Relaxed structures from a DFT study of interstitial Ni at the P core of the 30° Shockley partial in GaP (F-43m)

They can include metastable forms and reference structures, such as a clean host or a free molecule. Learned potentials proposed many of the starting structures, and made any amorphous part.

The defect in the dipole's cell (Ga288NiP288), relaxed in r2SCAN:
577
Lattice="20.6184 -18.908 0.9328 19.5518 18.908 -0.8187 0 0 15.4207" pbc="T T T"
P 12.018 9.052 -0.345
Ga 27.62 9.828 -0.274
P 16.532 5.894 -0.175
Ga 25.44 6.671 -0.196
P 18.739 9.032 -0.156
P 25.41 9.028 -0.2
Ga 14.263 9.828 -0.224
Ga 20.967 9.814 -0.15
P 14.287 12.192 -0.198
P 21.071 2.741 -0.066
Ga 16.599 3.537 -0.111
Ga 23.287 3.529 -0.091
P 23.222 5.887 -0.144
Ga 18.765 6.673 -0.144
P 20.968 12.174 -0.116
Ga 16.529 12.971 -0.126
Ga 23.189 12.958 -0.143
P 23.213 15.318 -0.07
Ga 21.181 0.383 0.045
P 16.592 15.332 -0.042
Ga 18.833 16.133 -0.017
P 12.469 -0.459 0.144
Ga 14.624 0.384 0.061
Ga 25.827 -2.745 0.229
Ga 12.494 -2.82 0.285
P 28.167 -6.668 0.387
P 30.426 -3.448 0.388
Ga 10.313 -6.059 0.459
Ga 30.407 -5.834 0.48
P 10.343 -3.744 0.476
P 8.067 -6.739 0.573
Ga 5.866 -2.788 0.69
Ga 32.694 -2.701 0.826
P 5.894 -0.41 0.848
Ga 3.749 0.427 0.937
P 39.641 -0.407 1.06
Ga 37.438 0.396 1.117
P 4.067 2.774 1.149
P 32.868 -0.355 1.228
Ga 6.353 3.52 1.215
P 6.387 5.891 1.31
Ga 33.164 3.603 1.441
P 33.2 5.952 1.477
Ga 8.63 6.673 1.508
P 30.952 2.886 1.608
Ga 28.758 6.728 1.611
P 28.742 9.074 1.632
Ga 10.894 9.863 1.559
P 9.193 -0.619 1.69
P 11.03 2.712 1.666
P 13.168 5.897 1.661
P 26.559 5.901 1.723
Ga 15.406 6.682 1.74
P 15.388 9.043 1.717
Ga 24.299 9.809 1.737
P 17.725 2.746 1.842
P 24.406 2.747 1.839
Ga 13.248 3.537 1.758
Ga 19.949 3.529 1.85
Ga 26.615 3.538 1.776
P 19.884 5.888 1.792
Ga 22.108 6.669 1.783
P 22.078 9.028 1.774
Ga 17.624 9.822 1.77
P 17.637 12.183 1.804
P 24.292 12.166 1.767
Ga 19.867 12.969 1.822
P 28.887 -0.391 1.882
Ga 24.536 0.388 1.936
P 19.917 15.33 1.903
Ga 22.143 16.13 1.885
P 15.655 -0.403 2.038
P 22.324 -0.404 1.973
Ga 11.291 0.372 1.993
Ga 17.864 0.391 1.993
P 18.01 -16.143 2.12
Ga 20.233 -15.345 2.087
P 20.234 -3.544 2.107
Ga 15.779 -2.762 2.136
Ga 22.458 -2.76 2.109
P 20.295 -12.984 2.162
Ga 15.863 -12.183 2.221
Ga 22.526 -12.198 2.171
P 15.867 -9.827 2.245
P 22.549 -9.835 2.2
Ga 24.784 -9.052 2.243
Ga 18.087 -9.045 2.202
P 18.067 -6.686 2.187
P 24.777 -6.69 2.218
Ga 20.29 -5.903 2.171
P 13.575 -3.567 2.228
P 26.973 -3.535 2.197
Ga 29.205 -2.709 2.238
Ga 30.94 0.628 2.24
Ga 13.613 -5.926 2.267
Ga 27.013 -5.895 2.287
Ga 9.187 -2.903 2.341
P 29.277 -9.857 2.391
Ga 11.418 -9.078 2.373
P 11.405 -6.728 2.404
P 31.533 -6.665 2.442
Ga 6.954 -5.965 2.515
P 6.97 -3.615 2.567
Ga 33.786 -5.91 2.652
P 33.838 -3.548 2.735
Ga 7.209 0.384 2.663
Ga 36.103 -2.777 2.826
P 2.723 -0.409 2.867
Ga 0.528 0.403 2.92
P 36.337 -0.418 3.027
Ga 34.144 0.362 3.125
P 7.511 2.706 3.138
P 34.247 2.753 3.325
Ga 32.096 6.72 3.425
Ga 9.787 3.451 3.495
Ga 29.886 3.695 3.547
P 9.774 5.841 3.459
P 29.858 6.019 3.539
P 12.015 9.046 3.512
Ga 12.014 6.667 3.562
Ga 14.258 9.829 3.633
Ga 27.632 9.832 3.578
P 14.37 2.741 3.72
P 27.727 2.757 3.697
P 16.531 5.89 3.683
P 23.229 5.89 3.709
Ga 18.764 6.673 3.714
Ga 25.447 6.68 3.656
P 18.741 9.033 3.699
P 25.416 9.038 3.654
Ga 20.97 9.818 3.705
P 14.278 12.196 3.66
P 20.979 12.18 3.738
Ga 16.521 12.971 3.734
Ga 23.203 12.968 3.712
Ga 27.802 0.374 3.826
P 21.076 2.744 3.786
Ga 16.602 3.531 3.756
Ga 23.29 3.531 3.761
P 16.574 15.332 3.823
P 23.253 15.333 3.782
Ga 18.812 16.13 3.843
P 19.006 -0.402 3.911
P 25.605 -0.404 3.903
Ga 14.48 0.389 3.935
Ga 21.212 0.387 3.891
P 21.333 -16.138 4.008
Ga 23.573 -15.34 4.014
Ga 19.116 -2.76 4.026
P 12.236 -0.417 4.035
Ga 16.902 -15.349 4.064
P 16.961 -12.984 4.132
P 23.639 -12.98 4.101
Ga 19.182 -12.196 4.098
P 19.198 -9.833 4.126
Ga 21.426 -9.049 4.123
P 21.41 -6.689 4.107
Ga 16.954 -5.908 4.117
Ga 23.642 -5.908 4.13
P 16.903 -3.55 4.059
P 23.588 -3.549 4.059
Ga 12.442 -2.772 4.141
Ga 25.817 -2.754 4.091
Ga 25.883 -12.204 4.16
P 25.915 -9.835 4.182
Ga 14.759 -9.053 4.186
P 14.739 -6.699 4.178
P 28.17 -6.663 4.241
P 30.44 -3.444 4.238
P 12.546 -9.846 4.269
Ga 28.157 -9.04 4.291
Ga 10.263 -5.911 4.324
Ga 30.412 -5.831 4.332
P 10.228 -3.523 4.346
P 8.061 -6.722 4.429
Ga 5.931 -2.793 4.541
P 6.167 -0.424 4.648
Ga 32.73 -2.732 4.668
Ga 31.009 0.625 4.722
Ga 3.928 0.398 4.756
P 39.574 -0.408 4.934
Ga 37.375 0.398 5.002
P 4.088 2.762 4.995
P 33.059 -0.412 5.073
Ga 6.346 3.535 5.053
P 6.392 5.901 5.157
Ga 33.184 3.608 5.276
P 33.207 5.956 5.333
Ga 8.64 6.668 5.345
P 30.988 2.87 5.425
Ga 10.893 9.865 5.412
P 10.947 2.674 5.513
P 13.151 5.877 5.519
Ga 28.754 6.735 5.49
P 28.742 9.079 5.496
Ga 13.198 3.509 5.604
Ga 26.607 3.543 5.612
P 19.888 5.888 5.647
P 26.555 5.904 5.579
Ga 15.394 6.669 5.594
Ga 22.111 6.669 5.637
P 15.383 9.034 5.57
P 22.079 9.027 5.629
Ga 17.621 9.816 5.623
Ga 24.299 9.806 5.593
P 24.289 12.162 5.628
P 29.065 -0.34 5.727
P 17.737 2.747 5.698
P 24.399 2.747 5.696
Ga 19.958 3.53 5.706
P 17.638 12.178 5.655
Ga 19.869 12.968 5.673
P 19.922 15.33 5.748
Ga 22.148 16.135 5.726
P 15.676 -0.407 5.832
P 22.303 -0.406 5.843
Ga 17.881 0.391 5.813
Ga 24.505 0.388 5.817
Ga 20.222 -15.342 5.944
P 17.996 -16.141 5.978
P 20.29 -12.981 6.018
Ga 22.52 -12.189 6.027
P 18.066 -6.687 6.047
Ga 20.289 -5.904 6.029
P 13.578 -3.567 6.047
P 20.232 -3.546 5.968
P 26.994 -3.515 6.049
Ga 15.782 -2.765 5.975
Ga 22.454 -2.762 5.968
Ga 11.176 0.362 6.04
Ga 15.868 -12.181 6.075
P 15.869 -9.825 6.105
P 22.549 -9.828 6.054
Ga 18.089 -9.045 6.06
Ga 24.786 -9.046 6.097
P 24.784 -6.681 6.071
Ga 13.617 -5.926 6.105
Ga 27.022 -5.88 6.14
Ga 29.234 -2.676 6.086
P 29.279 -9.86 6.242
Ga 11.42 -9.082 6.198
P 11.41 -6.735 6.198
P 31.53 -6.663 6.299
Ga 6.951 -5.973 6.381
Ga 9.157 -2.89 6.386
Ga 33.781 -5.907 6.517
P 6.949 -3.626 6.459
P 33.825 -3.544 6.614
Ga 36.086 -2.766 6.693
P 2.757 -0.401 6.655
Ga 0.554 0.404 6.726
Ga 7.078 0.41 6.69
P 36.265 -0.402 6.925
Ga 34.055 0.421 7.048
P 7.458 2.741 7.005
P 9.154 -0.595 7.064
P 34.234 2.786 7.192
Ga 9.753 3.469 7.346
P 9.762 5.853 7.312
Ga 32.089 6.725 7.28
Ga 29.893 3.592 7.383
P 29.873 5.95 7.386
Ga 12.007 6.67 7.416
P 12.014 9.047 7.365
Ga 27.622 9.827 7.435
P 27.709 2.773 7.542
P 16.534 5.897 7.537
Ga 25.441 6.671 7.514
P 25.411 9.029 7.511
Ga 14.26 9.825 7.487
P 14.285 12.19 7.512
Ga 27.879 0.421 7.619
P 14.376 2.743 7.56
P 21.074 2.742 7.646
Ga 16.602 3.541 7.603
Ga 23.29 3.53 7.62
P 23.223 5.888 7.566
Ga 18.767 6.675 7.568
P 18.74 9.033 7.555
Ga 20.968 9.815 7.56
P 20.968 12.175 7.594
Ga 16.527 12.97 7.585
Ga 23.189 12.958 7.567
P 23.211 15.318 7.64
P 25.666 -0.392 7.73
P 16.59 15.331 7.668
Ga 18.83 16.132 7.693
P 12.472 -0.44 7.848
P 18.972 -0.401 7.772
Ga 14.629 0.397 7.762
Ga 21.185 0.384 7.755
P 21.337 -16.138 7.853
Ga 16.901 -15.345 7.926
Ga 23.575 -15.341 7.859
P 23.64 -12.981 7.947
P 16.888 -3.546 7.914
P 23.597 -3.542 7.911
Ga 19.105 -2.759 7.882
Ga 25.827 -2.745 7.939
P 16.96 -12.982 7.99
Ga 19.182 -12.194 7.955
Ga 25.884 -12.205 8.01
P 19.201 -9.833 7.982
P 25.914 -9.835 8.035
Ga 14.748 -9.051 8.041
Ga 21.428 -9.047 7.98
P 14.725 -6.693 8.034
P 21.416 -6.686 7.962
Ga 16.944 -5.906 7.973
Ga 23.647 -5.902 7.984
Ga 12.494 -2.808 7.99
P 12.527 -9.826 8.126
Ga 28.154 -9.04 8.14
P 28.166 -6.663 8.095
P 30.426 -3.447 8.098
Ga 10.316 -6.06 8.166
Ga 30.407 -5.833 8.189
P 10.347 -3.744 8.176
P 8.07 -6.74 8.282
Ga 5.862 -2.79 8.4
Ga 32.694 -2.701 8.536
P 5.905 -0.411 8.539
Ga 3.755 0.425 8.64
P 39.636 -0.407 8.769
Ga 37.434 0.396 8.828
P 32.868 -0.355 8.939
P 4.052 2.775 8.859
Ga 6.32 3.547 8.919
P 6.379 5.911 9.02
Ga 33.164 3.603 9.152
P 33.2 5.952 9.188
Ga 8.628 6.683 9.194
P 9.214 -0.6 9.329
P 10.981 2.708 9.333
P 30.953 2.886 9.319
Ga 28.759 6.729 9.321
P 28.743 9.075 9.343
Ga 10.893 9.864 9.267
Ga 13.212 3.533 9.444
P 13.161 5.895 9.368
P 26.56 5.901 9.434
Ga 15.401 6.679 9.449
P 15.385 9.04 9.427
Ga 24.301 9.81 9.447
Ga 26.616 3.539 9.487
P 19.885 5.888 9.503
Ga 22.109 6.67 9.494
P 22.079 9.029 9.484
Ga 17.622 9.82 9.48
P 17.635 12.182 9.514
P 24.294 12.168 9.477
Ga 19.866 12.968 9.532
P 28.887 -0.391 9.593
Ga 24.536 0.388 9.647
P 17.727 2.747 9.552
P 24.407 2.747 9.551
Ga 19.951 3.53 9.561
P 19.915 15.329 9.613
Ga 22.141 16.128 9.594
P 15.665 -0.403 9.734
P 22.324 -0.404 9.684
Ga 11.302 0.386 9.694
Ga 17.871 0.392 9.698
P 18.007 -16.143 9.829
Ga 20.229 -15.344 9.795
P 20.235 -3.545 9.818
Ga 15.783 -2.762 9.843
Ga 22.458 -2.761 9.819
P 20.294 -12.983 9.872
Ga 15.863 -12.183 9.932
Ga 22.524 -12.195 9.881
P 22.548 -9.833 9.91
Ga 18.088 -9.045 9.913
P 18.068 -6.687 9.898
P 24.777 -6.687 9.927
Ga 20.291 -5.903 9.881
P 13.578 -3.566 9.93
P 26.973 -3.534 9.908
Ga 29.205 -2.708 9.949
P 15.868 -9.827 9.956
Ga 24.783 -9.049 9.951
Ga 13.614 -5.926 9.973
Ga 27.013 -5.894 9.997
Ga 9.191 -2.887 10.025
Ga 30.94 0.628 9.952
P 29.274 -9.85 10.094
Ga 11.418 -9.075 10.085
P 11.404 -6.724 10.114
P 31.533 -6.664 10.152
Ga 6.958 -5.964 10.222
P 6.976 -3.614 10.271
Ga 7.214 0.395 10.344
Ga 33.785 -5.909 10.362
P 33.838 -3.548 10.445
Ga 36.103 -2.777 10.537
P 2.722 -0.41 10.568
Ga 0.527 0.403 10.626
P 36.337 -0.418 10.739
Ga 34.144 0.362 10.836
P 7.492 2.719 10.828
P 34.248 2.753 11.036
P 9.763 5.867 11.147
Ga 32.096 6.721 11.136
Ga 9.761 3.489 11.165
P 29.858 6.019 11.25
P 12.015 9.047 11.221
Ga 29.886 3.696 11.258
Ga 12.01 6.668 11.269
Ga 14.258 9.83 11.343
Ga 27.633 9.835 11.289
P 14.353 2.739 11.412
P 27.728 2.757 11.408
P 16.528 5.889 11.392
P 23.23 5.891 11.419
Ga 18.761 6.671 11.424
Ga 25.447 6.682 11.367
P 18.74 9.032 11.409
P 25.417 9.04 11.365
Ga 20.968 9.816 11.415
P 14.278 12.197 11.37
P 20.977 12.178 11.448
Ga 16.521 12.971 11.444
Ga 23.201 12.964 11.421
Ga 27.802 0.374 11.537
P 21.076 2.744 11.497
Ga 16.591 3.53 11.46
Ga 23.291 3.531 11.472
P 16.575 15.332 11.533
P 23.25 15.328 11.491
P 19.005 -0.402 11.622
P 25.605 -0.404 11.614
Ga 14.503 0.39 11.629
Ga 21.212 0.387 11.602
Ga 18.813 16.13 11.554
P 21.325 -16.138 11.717
Ga 23.561 -15.339 11.725
Ga 19.116 -2.76 11.736
P 12.27 -0.423 11.71
Ga 16.902 -15.349 11.775
P 16.961 -12.984 11.843
P 23.637 -12.978 11.811
Ga 19.182 -12.196 11.809
P 19.199 -9.833 11.837
Ga 21.426 -9.049 11.835
P 21.411 -6.689 11.818
Ga 16.954 -5.908 11.827
Ga 23.642 -5.908 11.842
P 16.903 -3.55 11.768
P 23.588 -3.549 11.77
Ga 12.45 -2.779 11.845
Ga 25.817 -2.754 11.803
Ga 25.877 -12.193 11.871
P 25.913 -9.827 11.892
Ga 14.759 -9.053 11.895
P 14.739 -6.698 11.887
P 30.441 -3.443 11.948
P 12.546 -9.844 11.98
Ga 28.156 -9.04 11.999
P 28.17 -6.663 11.951
Ga 10.261 -5.898 12.031
Ga 30.412 -5.831 12.042
P 10.227 -3.502 12.044
P 8.062 -6.718 12.139
Ga 5.928 -2.805 12.242
P 6.161 -0.442 12.325
Ga 32.731 -2.732 12.379
Ga 31.009 0.625 12.433
Ga 3.926 0.396 12.455
P 39.578 -0.408 12.643
Ga 37.378 0.398 12.712
P 4.078 2.76 12.699
Ga 6.333 3.533 12.745
P 33.059 -0.412 12.784
P 6.384 5.902 12.862
Ga 33.185 3.608 12.987
P 33.208 5.956 13.044
Ga 8.629 6.67 13.04
P 30.988 2.87 13.136
Ga 10.894 9.865 13.121
P 10.908 2.722 13.168
P 13.144 5.866 13.226
Ga 28.754 6.737 13.201
P 28.741 9.081 13.206
Ga 13.199 3.489 13.314
Ga 26.607 3.543 13.323
P 26.555 5.905 13.289
Ga 15.389 6.665 13.303
Ga 22.11 6.669 13.347
P 15.381 9.031 13.28
P 22.078 9.027 13.339
Ga 17.619 9.814 13.333
Ga 24.299 9.806 13.303
P 24.288 12.162 13.338
P 29.065 -0.341 13.438
P 17.73 2.746 13.403
P 24.399 2.747 13.406
Ga 19.953 3.529 13.414
P 19.886 5.887 13.356
P 17.638 12.177 13.365
Ga 19.869 12.967 13.383
Ga 22.151 16.134 13.437
P 15.673 -0.406 13.544
Ga 17.878 0.39 13.525
Ga 24.504 0.388 13.528
P 19.924 15.329 13.458
P 22.302 -0.406 13.554
P 17.996 -16.141 13.69
Ga 20.222 -15.343 13.657
P 20.291 -12.981 13.729
Ga 22.521 -12.19 13.739
Ga 20.289 -5.904 13.74
P 20.23 -3.546 13.679
Ga 15.781 -2.764 13.684
Ga 22.453 -2.762 13.679
Ga 11.265 0.324 13.702
Ga 15.868 -12.18 13.786
P 15.869 -9.824 13.816
P 22.549 -9.828 13.766
Ga 18.089 -9.044 13.771
Ga 24.786 -9.046 13.811
P 18.065 -6.686 13.758
P 24.785 -6.681 13.784
Ga 13.617 -5.928 13.815
P 13.578 -3.57 13.757
P 26.995 -3.517 13.76
Ga 29.234 -2.677 13.797
Ga 11.418 -9.077 13.907
P 11.406 -6.728 13.906
Ga 27.023 -5.883 13.852
P 29.278 -9.859 13.953
P 31.53 -6.663 14.009
Ga 6.949 -5.97 14.091
Ga 9.165 -2.89 14.098
Ga 33.781 -5.907 14.227
P 6.952 -3.623 14.165
Ni 9.259 1.432 14.183
P 33.826 -3.544 14.324
Ga 36.087 -2.766 14.404
P 2.764 -0.402 14.364
Ga 0.56 0.403 14.435
Ga 7.014 0.361 14.382
P 36.267 -0.402 14.635
P 7.449 2.735 14.676
Ga 34.057 0.421 14.758
P 9.117 -0.633 14.873
P 34.235 2.786 14.903
P 9.765 5.889 15.026
Ga 32.088 6.726 14.989
Ga 9.859 3.552 15.127
Ga 29.893 3.592 15.093
P 29.873 5.951 15.096
Ga 12.022 6.677 15.126
Ga 27.879 0.42 15.33
P 14.372 2.732 15.275
P 27.709 2.773 15.252
P 25.665 -0.392 15.44
P 18.967 -0.401 15.485
P 21.341 -16.139 15.565
Ga 16.902 -15.345 15.638
Ga 23.581 -15.344 15.571
P 16.885 -3.544 15.626
P 23.597 -3.543 15.622
Ga 19.102 -2.758 15.593
P 16.961 -12.982 15.701
P 23.643 -12.983 15.659
Ga 19.183 -12.195 15.666
Ga 25.888 -12.211 15.723
P 19.202 -9.833 15.693
P 25.916 -9.841 15.748
Ga 21.428 -9.047 15.691
P 14.723 -6.691 15.745
P 21.416 -6.687 15.673
Ga 16.942 -5.904 15.684
Ga 23.647 -5.903 15.695
P 12.526 -9.825 15.834
Ga 14.748 -9.05 15.751
Ga 28.156 -9.046 15.855
